Relaxed structures: P63/mmc WS2(0001) on Pmn21 Cu2CdSiSe4(110)

8 cells of WS2(0001) on 1 of Cu2CdSiSe4(110), with [11-20] along [001]; the film is strained by +3.5% and −4.5% in the plane and +1.1% along its normal. The learned potential PET-MAD placed the film on the substrate, for up to three pairs of terminations. DFT then relaxed up to 6 Å on each side of the interface, with the rest of the substrate held and the rest of the film rigid, and the same atoms of each slab alone.

The interface (10 Cd, 20 Cu, 64 S, 40 Se, 10 Si and 32 W atoms), relaxed in r2SCAN+rVV10:
176
Lattice="6.5564 0 0 0 10.4746 0 0 0 64" pbc="T T F"
Se 2.696 9.761 7.364
Se 5.617 1.955 7.889
Cd 0.272 10.16 8.171
Cu 3.415 1.249 8.421
Se 2.519 6.276 8.484
Si 3.228 8.334 9.066
Se 5.539 8.141 9.172
Cu 0.368 6.187 9.284
Se 2.194 2.754 9.737
Si 6.462 2.562 9.909
Se 5.543 4.615 10.287
Cu 3.094 4.921 10.332
Cu 6.549 9.295 11.033
Se 2.402 9.072 11.105
Cd 3.235 1.104 11.55
Se 5.897 1.081 11.579
Se 2.626 5.514 12.585
Cd 6.533 5.529 12.568
Cu 3.278 7.798 12.967
Se 5.665 8.023 12.989
Cu 0 1.911 13.734
Se 2.387 1.969 13.952
Si 3.226 4.082 14.274
Se 5.519 3.952 14.427
Se 2.24 8.815 14.868
Si 6.504 8.686 15.021
Se 5.665 0.325 15.343
Cu 3.278 0.382 15.561
Se 2.387 4.745 16.306
Cu 0 4.97 16.328
Cd 3.255 7.239 16.727
Se 5.904 7.253 16.71
Cd 6.533 1.147 17.735
Se 2.626 1.133 17.752
Cu 3.278 3.417 18.134
Se 5.665 3.642 18.155
Cu 0 8.004 18.901
Se 2.387 8.062 19.119
Si 3.226 10.175 19.441
Se 5.519 10.046 19.593
Se 2.24 4.434 20.035
Si 6.504 4.304 20.188
Se 5.665 6.418 20.51
Cu 3.278 6.476 20.728
Se 2.387 0.363 21.473
Cu 0 0.588 21.495
Cd 3.255 2.858 21.894
Se 5.904 2.872 21.877
Se 2.626 7.226 22.918
Cd 6.533 7.24 22.902
Cu 3.278 9.51 23.301
Se 5.665 9.735 23.322
Cu 0 3.622 24.068
Se 2.387 3.68 24.286
Si 3.226 5.793 24.608
Se 5.519 5.664 24.76
Se 2.24 0.052 25.202
Si 6.504 10.398 25.355
Se 5.665 2.036 25.677
Cu 3.278 2.094 25.895
Se 2.387 6.456 26.64
Cu 0 6.681 26.662
Cd 3.253 8.928 27.007
Se 5.879 8.941 27.012
Cd 6.497 2.848 28.089
Se 2.607 2.896 28.067
Se 5.652 5.369 28.447
Cu 3.255 5.191 28.576
Cu 6.388 9.511 29.27
Se 2.26 9.787 29.315
Si 3.164 1.376 29.701
Se 5.455 1.171 29.873
Cu 3.591 8.2 30.367
Si 6.463 6.091 30.474
Se 2.227 6.259 30.469
Se 5.768 8.141 31.101
Cu 0.148 2.604 31.219
Cd 3.429 4.253 31.559
Se 2.333 1.927 31.75
Se 5.922 4.61 32.117
S 0.302 0.727 34.935
S 3.591 0.723 34.944
S 1.94 3.356 34.943
S 3.584 5.965 34.941
S 1.948 8.579 34.938
S 5.222 8.582 34.94
S 5.216 3.333 34.962
S 0.319 5.979 34.959
W 1.945 1.572 36.503
W 5.223 1.565 36.521
W 0.303 4.196 36.514
W 3.581 4.192 36.516
W 1.95 6.812 36.52
W 5.226 6.812 36.512
W 0.307 9.428 36.505
W 3.584 9.427 36.511
S 0.312 0.724 38.076
S 3.578 0.726 38.08
S 1.941 3.344 38.077
S 5.222 3.345 38.084
S 0.306 5.967 38.086
S 3.59 5.965 38.083
S 1.944 8.588 38.08
S 5.225 8.586 38.078
S 1.944 0.05 41.263
S 5.222 0.05 41.263
S 0.304 2.668 41.263
S 3.583 2.668 41.263
S 1.944 5.287 41.263
S 5.222 5.287 41.263
S 0.304 7.906 41.263
S 3.583 7.906 41.263
W 1.944 1.821 42.831
W 5.222 1.821 42.831
W 0.305 4.44 42.831
W 3.583 4.44 42.831
W 1.944 7.058 42.831
W 5.222 7.058 42.831
W 0.305 9.677 42.831
W 3.583 9.677 42.831
S 1.943 0.052 44.4
S 5.221 0.052 44.4
S 0.304 2.67 44.4
S 3.582 2.67 44.4
S 1.943 5.289 44.4
S 5.221 5.289 44.4
S 0.304 7.908 44.4
S 3.582 7.908 44.4
S 1.942 1.816 47.538
S 5.22 1.816 47.538
S 0.303 4.435 47.538
S 3.581 4.435 47.538
S 1.942 7.053 47.538
S 5.22 7.053 47.538
S 0.303 9.672 47.538
S 3.581 9.672 47.538
W 1.942 0.046 49.106
W 5.22 0.046 49.106
W 0.303 2.664 49.106
W 3.581 2.664 49.106
W 1.942 5.283 49.106
W 5.22 5.283 49.106
W 0.303 7.902 49.106
W 3.581 7.902 49.106
S 1.943 1.815 50.673
S 5.221 1.815 50.673
S 0.304 4.434 50.673
S 3.582 4.434 50.673
S 1.943 7.052 50.673
S 5.221 7.052 50.673
S 0.304 9.671 50.673
S 3.582 9.671 50.673
S 0.307 2.601 53.725
S 3.585 2.601 53.725
S 1.946 5.22 53.725
S 5.225 5.22 53.725
S 0.307 7.838 53.725
S 3.585 7.838 53.725
S 1.946 10.457 53.725
S 5.225 10.457 53.725
W 1.946 1.753 55.293
W 5.224 1.753 55.293
W 0.307 4.372 55.293
W 3.585 4.372 55.293
W 1.946 6.991 55.293
W 5.224 6.991 55.293
W 0.307 9.61 55.293
W 3.585 9.61 55.293
S 0.307 2.606 56.862
S 3.585 2.606 56.862
S 1.946 5.224 56.862
S 5.224 5.224 56.862
S 0.307 7.843 56.862
S 3.585 7.843 56.862
S 1.946 10.461 56.862
S 5.224 10.461 56.862

The strained slab of P63/mmc WS2(0001) alone (64 S and 32 W atoms), relaxed in r2SCAN+rVV10:
96
Lattice="6.5564 0 0 0 10.4746 0 0 0 35.84" pbc="T T F"
S 0.295 0.703 6.935
S 3.573 0.703 6.935
S 1.934 3.322 6.935
S 5.212 3.322 6.935
S 0.294 5.941 6.935
S 3.573 5.94 6.935
S 1.934 8.56 6.935
S 5.212 8.56 6.935
W 1.934 1.549 8.502
W 5.212 1.549 8.502
W 0.295 4.167 8.502
W 3.573 4.167 8.503
W 1.934 6.786 8.502
W 5.212 6.786 8.502
W 0.294 9.405 8.503
W 3.573 9.405 8.503
S 0.294 0.704 10.068
S 3.573 0.704 10.068
S 1.934 3.323 10.068
S 5.212 3.322 10.068
S 0.295 5.941 10.068
S 3.573 5.941 10.068
S 1.934 8.56 10.068
S 5.212 8.56 10.068
S 0.296 2.571 13.183
S 3.574 2.571 13.183
S 1.935 5.19 13.183
S 5.213 5.19 13.183
S 0.296 7.809 13.183
S 3.574 7.809 13.183
S 1.935 10.427 13.183
S 5.213 10.427 13.183
W 1.935 1.724 14.752
W 5.213 1.724 14.752
W 0.296 4.343 14.752
W 3.574 4.343 14.752
W 1.935 6.961 14.752
W 5.213 6.961 14.752
W 0.296 9.58 14.752
W 3.574 9.58 14.752
S 0.295 2.573 16.32
S 3.573 2.573 16.32
S 1.934 5.192 16.32
S 5.212 5.192 16.32
S 0.295 7.811 16.32
S 3.573 7.811 16.32
S 1.934 10.429 16.32
S 5.212 10.429 16.32
S 1.933 1.719 19.458
S 5.211 1.719 19.458
S 0.294 4.338 19.458
S 3.572 4.338 19.458
S 1.933 6.957 19.458
S 5.211 6.957 19.458
S 0.294 9.575 19.458
S 3.572 9.575 19.458
W 0.294 2.568 21.026
W 3.572 2.568 21.026
W 1.933 5.186 21.026
W 5.211 5.186 21.026
W 0.294 7.805 21.026
W 3.572 7.805 21.026
W 1.933 10.424 21.026
W 5.211 10.424 21.026
S 1.934 1.718 22.594
S 5.212 1.718 22.594
S 0.295 4.337 22.594
S 3.573 4.337 22.594
S 1.934 6.955 22.594
S 5.212 6.955 22.594
S 0.295 9.574 22.594
S 3.573 9.574 22.594
S 0.298 2.504 25.645
S 3.577 2.504 25.645
S 1.937 5.123 25.645
S 5.216 5.123 25.645
S 0.298 7.741 25.645
S 3.577 7.741 25.645
S 1.937 10.36 25.645
S 5.216 10.36 25.645
W 1.937 1.657 27.214
W 5.215 1.657 27.214
W 0.298 4.275 27.214
W 3.576 4.275 27.214
W 1.937 6.894 27.214
W 5.215 6.894 27.214
W 0.298 9.513 27.214
W 3.576 9.513 27.214
S 0.298 2.509 28.782
S 3.576 2.509 28.782
S 1.937 5.127 28.782
S 5.215 5.127 28.782
S 0.298 7.746 28.782
S 3.576 7.746 28.782
S 1.937 10.365 28.782
S 5.215 10.365 28.782
